Relaxed crystal structures

K2MnSe4 (I-42d), relaxed in r2SCAN:
{"group": "I-42d", "cell": {"a": 10.989, "c": 7.413}, "sites": [["Mn", "4a", 0, 0, 0], ["K", "8d", 0.3364, 0.25, 0.125], ["Se", "16e", 0.0463, 0.1643, 0.2254]]}

Cs2MnSe4 (I-42d), relaxed in r2SCAN:
{"group": "I-42d", "cell": {"a": 11.035, "c": 8.333}, "sites": [["Mn", "4a", 0, 0, 0], ["Cs", "8d", 0.3783, 0.25, 0.125], ["Se", "16e", 0.0644, 0.1574, 0.2006]]}

Rb2MnSe4 (I-42d), relaxed in r2SCAN:
{"group": "I-42d", "cell": {"a": 10.967, "c": 7.892}, "sites": [["Mn", "4a", 0, 0, 0], ["Rb", "8d", 0.3606, 0.25, 0.125], ["Se", "16e", 0.0579, 0.1601, 0.212]]}

CsMnVSe4 (I-4), relaxed in r2SCAN:
{"group": "I-4", "cell": {"a": 8.64, "c": 5.94}, "sites": [["V", "2a", 0, 0, 0], ["Mn", "2b", 0, 0, 0.5], ["Cs", "2c", 0, 0.5, 0.25], ["Se", "8g", 0.1901, 0.104, 0.2224]]}

Na2MnSe4 (I-42d), relaxed in r2SCAN:
{"group": "I-42d", "cell": {"a": 10.663, "c": 6.473}, "sites": [["Mn", "4a", 0, 0, 0], ["Na", "8d", 0.3082, 0.25, 0.125], ["Se", "16e", 0.0324, 0.1728, 0.2602]]}

Na3MnSe4 (I-43m), relaxed in r2SCAN:
{"group": "I-43m", "cell": {"a": 7.293}, "sites": [["Mn", "2a", 0, 0, 0], ["Na", "6b", 0, 0.5, 0.5], ["Se", "8c", 0.179, 0.179, 0.179]]}

LiMnSbSe4 (I-4), relaxed in r2SCAN:
{"group": "I-4", "cell": {"a": 5.666, "c": 11.706}, "sites": [["Mn", "2a", 0, 0, 0], ["Sb", "2b", 0, 0, 0.5], ["Li", "2c", 0, 0.5, 0.25], ["Se", "8g", 0.2712, 0.2367, 0.1321]]}

Cu2MnSe4 (I-42d), relaxed in r2SCAN:
{"group": "I-42d", "cell": {"a": 10.933, "c": 5.331}, "sites": [["Mn", "4a", 0, 0, 0], ["Cu", "8d", 0.4331, 0.25, 0.125], ["Se", "16e", -0.0638, 0.1724, 0.2944]]}

CsKMnSe4 (Cc), relaxed in r2SCAN:
{"group": "Cc", "cell": {"a": 7.925, "b": 15.789, "c": 8.69, "beta": 117.38}, "sites": [["Mn", "4a", 0, 0.8687, 0], ["K", "4a", 0.173, 0.8282, 0.5956], ["Cs", "4a", 0.5649, 0.9359, 0.3771], ["Se", "4a", 0.9192, 0.9272, 0.2265], ["Se", "4a", 0.6702, 0.8208, 0.7909], ["Se", "4a", 0.2599, 0.7589, 0.1047], ["Se", "4a", 0.1611, 0.9715, 0.8918]]}

Li2MnSnSe4 (Pmn21), relaxed in r2SCAN:
{"group": "Pmn2_1", "cell": {"a": 8.232, "b": 7.298, "c": 6.795}, "sites": [["Li", "4b", 0.252, 0.1698, 0], ["Mn", "2a", 0, 0.6573, 0.0036], ["Sn", "2a", 0, 0.3361, 0.4996], ["Se", "2a", 0, 0.3299, 0.1252], ["Se", "2a", 0, 0.6618, 0.6288], ["Se", "4b", 0.2501, 0.1651, 0.6224]]}
